Relaxed structures: Fddd TiSi2(111) on P41212 Ti5Si4(001)

6 cells of TiSi2(111) on 3 of Ti5Si4(001), with [1-21] along [110]; the film is strained by +2.9% and −3.6% in the plane and +0.1% along its normal. The learned potential PET-MAD placed the film on the substrate, for up to three pairs of terminations. DFT then relaxed up to 6 Å on each side of the interface, with the rest of the substrate held and the rest of the film rigid, and the same atoms of each slab alone.

The interface (144 Si and 108 Ti atoms), relaxed in r2SCAN+rVV10:
252
Lattice="6.6787 6.6787 0 -13.3574 6.6787 0 0 0 40.32" pbc="T T F"
Si -5.188 5.889 7.078
Si 1.491 5.889 7.078
Si -5.187 12.568 7.078
Ti -0.103 0.994 7.387
Ti -6.782 7.673 7.387
Ti -0.103 7.673 7.387
Ti -3.391 4.314 7.462
Ti 3.288 4.314 7.462
Ti -3.391 10.993 7.462
Si 1.992 2.284 7.971
Si -4.687 8.963 7.971
Si 1.992 8.963 7.971
Si -8.755 6.37 8.058
Si -2.076 6.37 8.058
Si 4.603 6.37 8.058
Ti -6.689 4.422 8.595
Ti -0.01 4.422 8.595
Ti -6.689 11.101 8.595
Ti -2.178 2.222 8.866
Ti -8.857 8.901 8.866
Ti -2.178 8.901 8.866
Ti -11.03 6.715 9.423
Ti -4.351 6.715 9.423
Ti 2.328 6.715 9.423
Si 0.287 2.022 9.658
Si -6.392 8.701 9.658
Si 0.287 8.701 9.658
Si -9.058 4.702 9.802
Si -2.38 4.702 9.802
Si 4.299 4.702 9.802
Ti -4.331 3.311 10.382
Ti 2.348 3.311 10.382
Ti -7.683 6.71 10.441
Ti -1.004 6.71 10.441
Ti 5.675 6.71 10.441
Ti -4.331 9.99 10.382
Si -5.752 5.298 11.017
Si 0.927 5.298 11.017
Si -5.752 11.976 11.017
Si -9.702 8.033 11.176
Si -3.023 8.033 11.176
Si 3.656 8.033 11.176
Ti -1.04 3.318 11.542
Ti -7.718 9.996 11.542
Ti -1.04 9.996 11.542
Ti 1.143 1.148 11.943
Ti -5.536 7.827 11.943
Ti 1.143 7.827 11.943
Ti -10.035 5.646 12.326
Ti -3.357 5.646 12.326
Ti 3.322 5.646 12.326
Si -5.349 3.642 12.704
Si 1.33 3.642 12.704
Si -5.349 10.321 12.704
Si -1.374 0.951 12.874
Si -8.053 7.63 12.874
Si -1.374 7.63 12.874
Ti -6.669 5.676 13.443
Ti 0.018 5.675 13.42
Ti -6.643 12.371 13.424
Ti -3.376 2.342 13.475
Ti -10.034 9.024 13.501
Ti -3.368 9.024 13.492
Si -1.958 4.261 14.016
Si -8.625 10.962 14.021
Si -1.988 10.995 14.072
Si -11.313 6.964 14.212
Si -4.695 6.972 14.194
Si 2.018 6.968 14.163
Ti 0.071 2.289 14.57
Ti -6.677 9.002 14.612
Ti 0.011 9.007 14.568
Ti -4.489 4.48 14.969
Ti 2.231 4.467 14.971
Ti -4.483 11.162 15.034
Ti -2.319 6.623 15.287
Ti 4.365 6.649 15.292
Ti -8.982 6.647 15.475
Si -0.287 4.642 15.707
Si -7.032 11.439 15.742
Si -7.013 4.695 15.791
Si 2.365 8.676 15.837
Si -10.906 8.618 15.897
Si -4.307 8.615 15.862
Ti -8.96 9.979 16.436
Ti -2.357 10.003 16.433
Ti -2.312 3.33 16.474
Ti 1.041 6.621 16.467
Ti -12.246 6.594 16.565
Ti -5.658 6.614 16.581
Si -0.891 1.349 16.867
Si -0.97 8.018 16.854
Si 3.19 5.291 17.23
Si -3.599 5.365 17.201
Si -7.571 8.027 17.261
Ti -5.75 10.055 17.399
Si -10.324 5.282 17.503
Ti -5.763 3.27 17.625
Ti 1.081 3.395 17.575
Ti -1.071 5.471 17.986
Ti 5.554 5.703 18.102
Ti 3.204 7.786 18.148
Ti -7.844 5.53 18.185
Ti -3.37 7.763 18.196
Ti -9.969 7.889 18.444
Si 0.817 1.059 18.736
Si -1.064 2.756 18.827
Si 1.576 5.75 18.754
Si -1.635 9.556 18.795
Si -7.938 9.976 18.758
Si 0.18 7.631 18.918
Si -3.136 3.833 19.014
Si -5.402 5.67 18.99
Si -4.281 9.925 19.35
Ti 3.041 4.061 20.057
Si 0.284 4.45 20.132
Ti -11.52 5.899 20.117
Ti -6.15 8.204 20.072
Si 1.765 9.041 20.085
Si -9.271 4.677 20.219
Si 5.991 6.705 20.344
Ti -6.867 3.993 20.476
Ti -1.544 6.202 20.477
Si -3.969 6.81 20.487
Ti -2.541 1.707 20.584
Si -8.588 8.903 20.63
Ti 0.473 2.152 21.124
Ti 1.644 6.639 21.192
Ti -2.727 8.876 21.2
Ti -7.276 11.009 21.186
Ti -3.951 4.418 21.356
Ti -8.353 6.598 21.375
Si -10.542 7.997 21.458
Si 4.083 5.982 21.624
Si -1.464 3.835 21.737
Si -5.917 6.033 21.731
Si -0.269 8.294 21.656
Si -4.836 10.385 21.705
Si 1.747 4.224 22.447
Si -12.758 6.426 22.509
Si -8.283 4.245 22.61
Si -7.076 8.646 22.57
Si -3.873 2.038 22.659
Si -2.69 6.458 22.666
Si -1.34 1.333 22.836
Si -10.301 5.737 22.751
Si -0.207 5.813 22.79
Si -4.621 8.012 22.84
Si -9.147 10.281 22.776
Si -5.808 3.576 22.867
Si 1.696 1.812 23.718
Si -2.721 4.04 23.839
Si -7.199 6.267 23.826
Si 2.815 6.262 23.753
Si -1.611 8.513 23.778
Si -6.112 10.716 23.781
Ti -0.199 3.486 24.046
Ti -9.158 7.913 24.003
Ti -3.587 10.154 24.048
Ti -4.674 5.715 24.09
Ti 5.327 5.696 24.057
Ti 0.872 7.924 24.079
Ti -2.646 1.681 25.001
Ti -7.099 3.907 25.001
Ti 2.919 3.907 25.001
Ti -11.551 6.133 25.001
Ti -1.533 6.133 25.001
Ti -5.986 8.36 25.001
Si -0.129 1.121 25.328
Si -4.582 3.347 25.328
Si -9.034 5.573 25.328
Si 0.984 5.573 25.328
Si -3.469 7.799 25.328
Si -7.921 10.026 25.328
Si -1.493 3.79 26.279
Si -5.946 6.016 26.279
Si 4.072 6.016 26.279
Si -10.398 8.242 26.279
Si -0.38 8.242 26.279
Si -4.833 10.469 26.279
Si 0.981 3.15 26.515
Si -3.471 5.376 26.515
Si -7.924 7.602 26.515
Si 2.094 7.602 26.515
Si -2.358 9.828 26.515
Si -6.811 12.055 26.515
Si -1.492 1.368 27.458
Si -5.944 3.594 27.458
Si -10.397 5.82 27.458
Si -0.379 5.82 27.458
Si -4.831 8.047 27.458
Si -9.284 10.273 27.458
Ti -3.434 3.035 27.792
Ti -7.887 5.261 27.792
Ti 2.131 5.261 27.792
Ti -12.339 7.487 27.792
Ti -2.321 7.487 27.792
Ti -6.774 9.713 27.792
Ti -0.302 3.466 28.693
Ti -4.755 5.692 28.693
Ti 5.264 5.692 28.693
Ti -9.207 7.918 28.693
Ti 0.811 7.918 28.693
Ti -3.641 10.145 28.693
Si 2.251 2.919 29.007
Si -2.202 5.146 29.007
Si -6.654 7.372 29.007
Si 3.364 7.372 29.007
Si -1.089 9.598 29.007
Si -5.541 11.824 29.007
Si -0.301 1.151 30.003
Si -4.753 3.377 30.003
Si -9.206 5.603 30.003
Si 0.812 5.603 30.003
Si -3.64 7.83 30.003
Si -8.093 10.056 30.003
Si -2.262 2.72 30.222
Si -6.715 4.946 30.222
Si 3.303 4.946 30.222
Si -11.167 7.173 30.222
Si -1.149 7.173 30.222
Si -5.602 9.399 30.222
Si 0.845 3.172 30.996
Si -3.607 5.398 30.996
Si -8.059 7.624 30.996
Si 1.959 7.624 30.996
Si -2.494 9.85 30.996
Si -6.946 12.077 30.996
Ti -1.127 4.837 31.579
Ti -5.58 7.063 31.579
Ti 4.438 7.063 31.579
Ti -10.032 9.289 31.579
Ti -0.014 9.289 31.579
Ti -4.467 11.515 31.579
Ti -3.561 3.04 32.389
Ti -8.013 5.266 32.389
Ti 2.005 5.266 32.389
Ti -12.466 7.492 32.389
Ti -2.447 7.492 32.389
Ti -6.9 9.719 32.389
Si -1.139 2.41 32.715
Si -5.591 4.637 32.715
Si 4.427 4.637 32.715
Si -10.044 6.863 32.715
Si -0.026 6.863 32.715
Si -4.478 9.089 32.715
Si 1.043 3.176 33.352
Si -3.409 5.403 33.352
Si -7.861 7.629 33.352
Si 2.157 7.629 33.352
Si -2.296 9.855 33.352
Si -6.748 12.081 33.352

The strained slab of Fddd TiSi2(111) alone (96 Si and 48 Ti atoms), relaxed in r2SCAN+rVV10:
144
Lattice="6.6787 6.6787 0 -13.3574 6.6787 0 0 0 28" pbc="T T F"
Si -1.52 3.713 7.008
Si -5.972 5.939 7.008
Si 4.046 5.939 7.008
Si -10.425 8.165 7.008
Si -0.407 8.165 7.008
Si -4.859 10.391 7.008
Si 0.637 4.516 7.654
Si -3.816 6.742 7.654
Si 6.202 6.742 7.654
Si -8.268 8.968 7.654
Si 1.75 8.968 7.654
Si -2.702 11.194 7.654
Ti -2.524 1.656 8.001
Ti -6.976 3.882 8.001
Ti 3.042 3.882 8.001
Ti -11.429 6.108 8.001
Ti -1.411 6.108 8
Ti -5.863 8.335 8.001
Ti 0.581 2.113 8.775
Ti -3.872 4.34 8.775
Ti -8.324 6.566 8.775
Ti 1.694 6.566 8.775
Ti -2.758 8.792 8.775
Ti -7.211 11.018 8.775
Si -1.395 3.747 9.365
Si -5.848 5.973 9.365
Si 4.17 5.973 9.365
Si -10.3 8.199 9.365
Si -0.282 8.199 9.365
Si -4.735 10.426 9.365
Si -3.849 1.995 10.157
Si -8.302 4.221 10.157
Si 1.716 4.221 10.157
Si -12.754 6.448 10.157
Si -2.736 6.448 10.157
Si -7.189 8.674 10.157
Si -1.342 1.328 10.388
Si -5.795 3.554 10.388
Si -10.247 5.78 10.388
Si -0.229 5.78 10.388
Si -4.682 8.006 10.388
Si -9.134 10.232 10.388
Si 1.707 1.803 11.379
Si -2.746 4.03 11.379
Si -7.198 6.256 11.379
Si 2.82 6.256 11.379
Si -1.632 8.482 11.379
Si -6.085 10.709 11.379
Ti -0.218 3.473 11.678
Ti -4.671 5.699 11.678
Ti 5.347 5.699 11.678
Ti -9.123 7.925 11.678
Ti 0.895 7.925 11.678
Ti -3.558 10.151 11.678
Ti -2.634 1.664 12.606
Ti -7.087 3.89 12.606
Ti 2.931 3.89 12.606
Ti -11.539 6.117 12.606
Ti -1.521 6.117 12.606
Ti -5.973 8.343 12.606
Si -0.117 1.104 12.933
Si -4.57 3.33 12.933
Si -9.022 5.556 12.933
Si 0.996 5.556 12.933
Si -3.457 7.783 12.933
Si -7.909 10.009 12.933
Si -1.482 3.773 13.884
Si -5.934 6 13.884
Si 4.084 5.999 13.884
Si -10.386 8.226 13.884
Si -0.368 8.226 13.884
Si -4.821 10.452 13.884
Si 0.993 3.133 14.119
Si -3.459 5.359 14.119
Si -7.912 7.585 14.119
Si 2.106 7.585 14.119
Si -2.346 9.812 14.119
Si -6.799 12.038 14.119
Si -1.48 1.351 15.063
Si -5.932 3.578 15.063
Si -10.385 5.804 15.063
Si -0.367 5.804 15.063
Si -4.819 8.03 15.063
Si -9.272 10.256 15.063
Ti -3.422 3.018 15.396
Ti -7.875 5.244 15.396
Ti 2.143 5.244 15.396
Ti -12.327 7.471 15.396
Ti -2.309 7.47 15.396
Ti -6.762 9.697 15.396
Ti -0.29 3.449 16.298
Ti -4.742 5.676 16.298
Ti 5.276 5.675 16.298
Ti -9.195 7.902 16.298
Ti 0.823 7.902 16.298
Ti -3.629 10.128 16.298
Si 2.263 2.903 16.612
Si -2.19 5.129 16.612
Si -6.642 7.355 16.612
Si 3.376 7.355 16.612
Si -1.077 9.581 16.612
Si -5.529 11.808 16.612
Si -0.289 1.134 17.608
Si -4.741 3.361 17.608
Si -9.194 5.587 17.608
Si 0.824 5.587 17.608
Si -3.628 7.813 17.608
Si -8.081 10.039 17.608
Si -2.25 2.704 17.826
Si -6.703 4.93 17.826
Si 3.315 4.93 17.826
Si -11.155 7.156 17.826
Si -1.137 7.156 17.826
Si -5.59 9.382 17.826
Si 0.858 3.155 18.601
Si -3.595 5.381 18.601
Si -8.047 7.607 18.601
Si 1.971 7.607 18.601
Si -2.482 9.834 18.601
Si -6.934 12.06 18.601
Ti -1.115 4.82 19.184
Ti -5.568 7.046 19.184
Ti 4.45 7.046 19.184
Ti -10.021 9.272 19.184
Ti -0.002 9.272 19.184
Ti -4.455 11.499 19.184
Ti -3.549 3.023 19.994
Ti -8.001 5.25 19.994
Ti 2.017 5.249 19.994
Ti -12.453 7.476 19.994
Ti -2.436 7.476 19.994
Ti -6.888 9.702 19.994
Si -1.127 2.394 20.32
Si -5.579 4.62 20.32
Si 4.439 4.62 20.32
Si -10.032 6.846 20.32
Si -0.014 6.846 20.32
Si -4.466 9.072 20.32
Si 1.055 3.16 20.956
Si -3.397 5.386 20.956
Si -7.849 7.612 20.956
Si 2.169 7.612 20.956
Si -2.284 9.839 20.956
Si -6.736 12.065 20.956

The interface (144 Si and 108 Ti atoms), relaxed in r2SCAN+rVV10:
252
Lattice="6.6787 6.6787 0 -13.3574 6.6787 0 0 0 40.32" pbc="T T F"
Si -1.523 2.876 7.051
Ti -10.024 7.693 7.14
Ti -3.345 7.693 7.14
Ti 3.333 7.693 7.14
Si -8.202 9.554 7.051
Si -1.523 9.554 7.051
Si -5.164 5.889 7.431
Si 1.514 5.889 7.431
Si -5.164 12.567 7.431
Ti -0.052 1.047 7.894
Ti -6.731 7.725 7.894
Ti -0.052 7.725 7.894
Ti -3.319 4.354 7.958
Ti 3.359 4.354 7.958
Ti -3.32 11.033 7.958
Si -4.736 2.44 8.608
Si 1.943 2.44 8.608
Si -4.736 9.119 8.608
Si -8.618 6.331 8.677
Si -1.94 6.331 8.677
Si 4.739 6.331 8.677
Ti -6.704 4.37 8.95
Ti -0.025 4.37 8.95
Ti -6.704 11.049 8.95
Ti -2.202 2.185 9.467
Ti -8.881 8.864 9.467
Ti -2.202 8.864 9.467
Ti -11.016 6.73 9.907
Ti -4.337 6.73 9.907
Ti 2.342 6.73 9.907
Si 0.282 2.024 10.232
Si -6.397 8.703 10.232
Si 0.282 8.703 10.232
Si -9.052 4.701 10.369
Si -2.373 4.701 10.369
Si 4.305 4.701 10.369
Ti -4.32 3.323 10.965
Ti 2.358 3.323 10.965
Ti -7.667 6.707 11.016
Ti -0.989 6.707 11.016
Ti 5.69 6.707 11.016
Ti -4.32 10.001 10.965
Si -5.735 5.302 11.542
Si 0.943 5.302 11.542
Si -5.735 11.981 11.542
Si -9.71 8.018 11.735
Si -3.032 8.018 11.735
Si 3.647 8.018 11.735
Ti -1.033 3.322 12.1
Ti -7.711 10.001 12.1
Ti -1.033 10.001 12.1
Ti 1.143 1.143 12.489
Ti -5.536 7.822 12.489
Ti 1.143 7.822 12.489
Ti -10.035 5.646 12.879
Ti -3.357 5.646 12.879
Ti 3.322 5.646 12.879
Si -5.339 10.332 13.208
Si -5.35 3.655 13.304
Si 1.306 3.662 13.282
Si -1.403 0.942 13.429
Si -8.041 7.632 13.418
Si -1.333 7.645 13.458
Ti -6.628 5.71 14.016
Ti -0.003 5.659 14.042
Ti -10.063 9.031 13.956
Ti -3.327 9.061 13.991
Ti -6.714 12.335 13.966
Ti -3.39 2.325 14.102
Si -8.621 4.322 14.645
Si -11.363 6.94 14.616
Si -8.714 10.951 14.617
Si -2.002 4.281 14.692
Si -4.601 6.979 14.777
Si 1.97 6.967 14.822
Ti -6.598 9.063 15.006
Ti -0.084 2.31 15.143
Ti 0.012 9.054 15.257
Ti -4.509 11.164 15.422
Ti -4.478 4.505 15.638
Ti 2.16 4.47 15.619
Ti -9.014 6.745 15.81
Ti 4.283 6.57 15.999
Ti -2.175 6.718 15.958
Si -11.091 8.675 16.148
Si -4.143 8.724 16.3
Si -7.162 11.37 16.311
Si -0.361 4.659 16.431
Si -6.979 4.877 16.404
Si 2.3 8.668 16.494
Ti -12.468 6.634 16.803
Ti -9.078 9.846 17.073
Ti -2.361 3.243 17.189
Si -7.325 8.185 17.243
Ti -2.212 10.073 17.166
Ti 1.14 6.511 17.292
Ti -5.374 6.799 17.308
Si -10.501 5.397 17.571
Si -0.999 1.272 17.674
Si -0.616 8.157 17.847
Ti -5.599 10.125 17.819
Si -3.482 5.33 17.881
Ti 0.944 3.092 18.026
Si 3.003 5.006 18.156
Ti -5.677 3.721 18.338
Si -10.504 7.784 18.26
Ti -8.283 6.182 18.401
Si -2.977 7.748 18.386
Si 3.379 7.432 18.61
Ti 5.43 5.473 18.849
Ti -1.137 5.633 18.791
Si -12.744 7.198 19.186
Si -7.761 9.572 19.269
Si -3.449 10.692 19.333
Si -6.123 6.032 19.605
Si -5.18 8.331 19.735
Si -3.092 3.78 19.775
Si 1.23 4.867 19.905
Si -0.747 9.28 20.108
Ti -1.417 1.858 20.234
Ti 0.901 7.393 20.222
Ti -10.203 9.694 20.201
Ti -3.71 6.244 20.335
Si -9.703 6.982 20.431
Ti -5.784 10.685 20.448
Ti -8.088 4.957 20.624
Ti 3.416 6.07 21.07
Ti -5.398 3.833 21.268
Ti -0.981 4.812 21.336
Si -1.514 7.288 21.361
Ti -7.596 8.185 21.358
Ti -3.139 9.302 21.383
Si -3.756 1.883 21.549
Ti -12.067 7.115 21.486
Si -8.173 10.861 21.458
Si 0.734 2.932 21.558
Si -3.81 11.79 21.738
Si -5.965 6.249 21.899
Si 1.141 6.081 22.496
Si 5.546 7.146 22.45
Si -3.303 4.936 22.57
Si -9.952 8.37 22.575
Si -5.52 9.394 22.6
Si 2.735 4.137 22.738
Si -1.049 10.452 22.69
Si -1.734 2.929 22.791
Si -3.927 7.419 22.816
Si 0.488 8.512 22.752
Si -6.243 11.845 22.813
Si -8.451 6.335 22.872
Si -1.277 6.087 23.698
Si 3.167 7.19 23.701
Si -7.973 9.435 23.729
Si 0.908 1.649 23.765
Si -3.505 10.531 23.835
Si -5.715 4.943 23.854
Ti 0.384 4.154 24.043
Ti -4.083 3.003 24.058
Ti 4.819 5.259 24.07
Ti -10.774 6.39 24.097
Ti -6.301 7.479 24.103
Ti -1.855 8.561 24.089
Ti -1.419 1.721 25.008
Ti -8.098 5.06 25.008
Ti -3.645 6.173 25.008
Ti 0.807 7.287 25.008
Ti -10.324 9.513 25.008
Ti -5.871 10.626 25.008
Si -1.979 4.238 25.334
Si 2.473 5.351 25.334
Si -8.658 7.577 25.334
Si -4.205 8.691 25.334
Si 0.247 9.804 25.334
Si -6.432 13.143 25.334
Si 0.69 2.874 26.286
Si -5.989 6.213 26.286
Si -1.536 7.326 26.286
Si 2.916 8.439 26.286
Si -8.215 10.666 26.286
Si -3.762 11.779 26.286
Si -4.403 4.235 26.521
Si 0.05 5.348 26.521
Si 4.502 6.461 26.521
Si -11.081 7.574 26.521
Si -6.629 8.688 26.521
Si -2.176 9.801 26.521
Si -1.732 2.875 27.465
Si 2.721 3.988 27.465
Si -8.411 6.215 27.465
Si -3.958 7.328 27.465
Si 0.495 8.441 27.465
Si -6.184 11.78 27.465
Ti -0.065 0.933 27.798
Ti -6.744 4.272 27.798
Ti -2.291 5.385 27.798
Ti 2.161 6.498 27.798
Ti -8.97 8.725 27.798
Ti -4.518 9.838 27.798
Ti -4.086 2.952 28.7
Ti 0.366 4.065 28.7
Ti 4.819 5.178 28.7
Ti -10.765 6.291 28.7
Ti -6.313 7.404 28.7
Ti -1.86 8.518 28.7
Si 2.046 2.165 29.013
Si -4.633 5.505 29.013
Si -0.18 6.618 29.013
Si 4.272 7.731 29.013
Si -6.859 9.957 29.013
Si -2.407 11.07 29.013
Si -1.949 4.066 30.009
Si 2.504 5.179 30.009
Si -8.628 7.406 30.009
Si -4.175 8.519 30.009
Si 0.277 9.632 30.009
Si -6.401 12.971 30.009
Si -0.38 2.105 30.228
Si -7.058 5.444 30.228
Si -2.606 6.557 30.228
Si 1.847 7.67 30.228
Si -9.285 9.897 30.228
Si -4.832 11.01 30.228
Si -4.381 4.1 31.003
Si 0.072 5.213 31.003
Si 4.524 6.326 31.003
Si -11.059 7.439 31.003
Si -6.607 8.552 31.003
Si -2.154 9.665 31.003
Ti -2.716 2.127 31.585
Ti 1.737 3.24 31.585
Ti -9.394 5.466 31.585
Ti -4.942 6.579 31.585
Ti -0.489 7.692 31.585
Ti -7.168 11.031 31.585
Ti -0.06 0.807 32.396
Ti -6.739 4.146 32.396
Ti -2.286 5.259 32.396
Ti 2.166 6.372 32.396
Ti -8.965 8.598 32.396
Ti -4.512 9.712 32.396
Si -0.689 3.228 32.722
Si 3.763 4.341 32.722
Si -7.368 6.568 32.722
Si -2.916 7.681 32.722
Si 1.537 8.794 32.722
Si -5.142 12.133 32.722
Si -4.376 4.298 33.358
Si 0.077 5.411 33.358
Si 4.529 6.524 33.358
Si -11.054 7.637 33.358
Si -6.602 8.75 33.358
Si -2.149 9.863 33.358

The interface (144 Si and 108 Ti atoms), relaxed in r2SCAN+rVV10:
252
Lattice="6.6787 6.6787 0 -13.3574 6.6787 0 0 0 40.32" pbc="T T F"
Ti -4.547 4.404 7.022
Ti 2.132 4.404 7.022
Ti -4.547 11.082 7.022
Si -7.027 4.856 7.48
Si -0.348 4.856 7.48
Si -7.027 11.535 7.48
Ti -9.078 6.627 7.597
Ti -2.399 6.627 7.597
Ti 4.28 6.627 7.597
Si -10.822 8.606 7.799
Si -4.144 8.606 7.799
Si 2.535 8.606 7.799
Ti -2.258 3.427 8.351
Ti -8.937 10.106 8.351
Ti -2.258 10.106 8.351
Ti -12.295 6.709 8.453
Ti -5.616 6.709 8.453
Ti 1.062 6.709 8.453
Si -0.939 1.372 9.069
Si -7.618 8.051 9.069
Si -0.939 8.051 9.069
Si -10.357 5.273 9.204
Si -3.679 5.273 9.204
Si 3 5.273 9.204
Ti -5.635 3.377 9.464
Ti 1.043 3.377 9.464
Ti -5.635 10.056 9.464
Ti -7.816 5.537 9.924
Ti -1.138 5.537 9.924
Ti -7.816 12.216 9.924
Ti -9.978 7.701 10.351
Ti -3.3 7.701 10.351
Ti 3.379 7.701 10.351
Si -1.327 3.056 10.702
Si -8.006 9.735 10.702
Si -1.327 9.735 10.702
Si -5.309 5.729 10.878
Si 1.37 5.729 10.878
Si -5.309 12.407 10.878
Ti -0.024 0.992 11.429
Ti -6.703 7.671 11.429
Ti -0.024 7.671 11.429
Ti -3.312 4.324 11.521
Ti 3.367 4.324 11.521
Ti -3.312 11.003 11.521
Si -4.715 2.391 12.024
Si 1.964 2.391 12.024
Si -4.715 9.07 12.024
Si -8.679 6.374 12.201
Si -2 6.374 12.201
Si 4.679 6.374 12.201
Ti -6.696 4.372 12.579
Ti -0.017 4.372 12.579
Ti -6.696 11.051 12.579
Ti -2.196 2.196 12.969
Ti -8.875 8.875 12.969
Ti -2.196 8.875 12.969
Ti -11.028 6.701 13.378
Ti -4.337 6.724 13.382
Ti 2.301 6.672 13.371
Si 0.33 1.999 13.727
Si -6.336 8.69 13.745
Si 0.32 8.646 13.753
Si -9.065 4.729 13.924
Si -2.377 4.716 13.938
Si 4.321 4.718 13.876
Ti -4.353 3.334 14.432
Ti 2.358 3.347 14.371
Ti -7.66 6.721 14.475
Ti 5.694 6.713 14.498
Ti -4.305 9.981 14.473
Ti -1.024 6.707 14.605
Si -5.705 5.363 15.036
Si 0.912 5.295 15.092
Si -5.695 11.993 15.071
Si -9.726 8.049 15.234
Si 3.6 8.04 15.192
Si -3.038 7.996 15.347
Ti -0.948 3.291 15.589
Ti -1.086 9.894 15.552
Ti -7.614 10.105 15.553
Ti -12.148 7.802 16.009
Ti -5.461 7.834 16.079
Ti 1.046 7.776 16.121
Ti 3.339 5.639 16.161
Ti -10.026 5.679 16.433
Si -5.482 3.673 16.625
Ti -3.401 5.609 16.571
Si -7.898 7.834 16.644
Si 1.554 3.665 16.685
Si -1.444 0.977 16.849
Si -5.277 10.404 16.793
Si -1.395 7.591 17.122
Ti -6.761 5.722 17.411
Ti -3.679 2.271 17.471
Ti -6.583 12.463 17.467
Ti -0.055 5.35 17.693
Ti -9.932 9.011 17.789
Ti -3.43 9.048 17.751
Si -8.701 11.148 17.946
Si -1.836 3.721 18.123
Ti 0.346 2.171 18.229
Si 2.156 6.607 18.259
Ti -0.4 9.708 18.431
Si -8.73 6.878 18.515
Si -11.262 7.011 18.513
Ti -6.589 8.936 18.546
Si -9.007 4.578 18.692
Si -4.782 6.909 18.656
Si -4.808 4.377 18.863
Si 0.043 7.427 19.161
Si -2.067 1.56 19.254
Si 1.822 3.97 19.272
Si -7.047 11.274 19.574
Si 0.1 0.379 20.076
Si -4.321 9.187 20.118
Si -1.924 4.964 20.2
Ti -2.476 7.398 20.215
Ti -4.694 11.728 20.224
Ti -6.94 6.113 20.276
Ti 2.13 8.476 20.287
Si -8.546 8.225 20.369
Ti -0.323 3.077 20.521
Si 2.682 5.98 20.47
Ti -9.234 10.611 20.474
Si -6.248 3.69 20.674
Ti -11.076 8.291 21.042
Ti -2.1 10.459 21.208
Ti 0.184 6.033 21.316
Ti -4.248 5.053 21.365
Ti -6.55 9.467 21.392
Ti 4.632 7.233 21.534
Si -9.397 6.289 21.601
Si -4.923 7.446 21.609
Si -0.518 8.423 21.632
Si -2.652 3.045 21.696
Si 1.771 4.056 21.783
Si -7.126 11.952 21.814
Si -2.187 6.217 22.591
Si -4.428 10.603 22.558
Si 0.044 1.719 22.651
Si -6.673 5.093 22.662
Si 2.242 7.301 22.65
Si -8.91 9.465 22.686
Si -11.735 6.433 22.806
Si -7.349 7.501 22.831
Si -2.858 8.64 22.843
Si -5.054 3.109 22.867
Si -0.652 4.205 22.888
Si 3.8 5.261 22.871
Si -9.093 5.02 23.785
Si -4.63 6.172 23.799
Si -0.164 7.261 23.819
Si -6.859 10.597 23.847
Si -2.415 1.734 23.851
Si 2.062 2.803 23.888
Ti -2.975 4.253 24.113
Ti 1.489 5.314 24.13
Ti 5.939 6.453 24.121
Ti -9.643 7.515 24.119
Ti -5.198 8.667 24.096
Ti -0.738 9.773 24.094
Ti -0.31 2.916 25.049
Ti -6.989 6.255 25.049
Ti -2.537 7.368 25.049
Ti 1.916 8.481 25.049
Ti -9.215 10.708 25.049
Ti -4.763 11.821 25.049
Si -5.323 4.32 25.376
Si -0.87 5.433 25.376
Si 3.582 6.546 25.376
Si -12.002 7.659 25.376
Si -7.549 8.772 25.376
Si -3.097 9.885 25.376
Si -2.654 2.955 26.327
Si 1.799 4.068 26.327
Si -9.332 6.295 26.327
Si -4.88 7.408 26.327
Si -0.427 8.521 26.327
Si -7.106 11.86 26.327
Si -1.068 0.977 26.562
Si -7.746 4.317 26.562
Si -3.294 5.43 26.562
Si 1.159 6.543 26.562
Si -9.973 8.769 26.562
Si -5.52 9.882 26.562
Si -5.075 2.957 27.506
Si -0.623 4.07 27.506
Si 3.829 5.183 27.506
Si -11.754 6.296 27.506
Si -7.302 7.41 27.506
Si -2.849 8.523 27.506
Ti 1.044 2.128 27.839
Ti -5.635 5.467 27.839
Ti -1.183 6.58 27.839
Ti 3.27 7.693 27.839
Ti -7.861 9.919 27.839
Ti -3.409 11.033 27.839
Ti -2.978 4.147 28.741
Ti 1.475 5.26 28.741
Ti 5.927 6.373 28.741
Ti -9.656 7.486 28.741
Ti -5.204 8.599 28.741
Ti -0.751 9.712 28.741
Si -1.298 2.247 29.055
Si 3.155 3.36 29.055
Si -7.977 5.587 29.055
Si -3.524 6.7 29.055
Si 0.928 7.813 29.055
Si -5.75 11.152 29.055
Si -5.293 4.148 30.051
Si -0.84 5.261 30.051
Si 3.612 6.374 30.051
Si -11.971 7.487 30.051
Si -7.519 8.6 30.051
Si -3.066 9.713 30.051
Si -3.723 2.187 30.27
Si 0.729 3.3 30.27
Si -10.402 5.526 30.27
Si -5.95 6.639 30.27
Si -1.497 7.752 30.27
Si -8.176 11.091 30.27
Si -1.046 0.842 31.044
Si -7.724 4.181 31.044
Si -3.272 5.294 31.044
Si 1.181 6.407 31.044
Si -9.951 8.634 31.044
Si -5.498 9.747 31.044
Ti -1.607 3.321 31.627
Ti 2.846 4.434 31.627
Ti -8.286 6.661 31.627
Ti -3.833 7.774 31.627
Ti 0.619 8.887 31.627
Ti -6.059 12.226 31.627
Ti 1.049 2.001 32.437
Ti -5.63 5.341 32.437
Ti -1.177 6.454 32.437
Ti 3.275 7.567 32.437
Ti -7.856 9.793 32.437
Ti -3.404 10.906 32.437
Si -4.033 3.31 32.763
Si 0.419 4.423 32.763
Si 4.872 5.536 32.763
Si -10.712 6.649 32.763
Si -6.259 7.762 32.763
Si -1.807 8.875 32.763
Si -1.041 1.04 33.4
Si -7.719 4.379 33.4
Si -3.267 5.492 33.4
Si 1.185 6.605 33.4
Si -9.946 8.832 33.4
Si -5.493 9.945 33.4
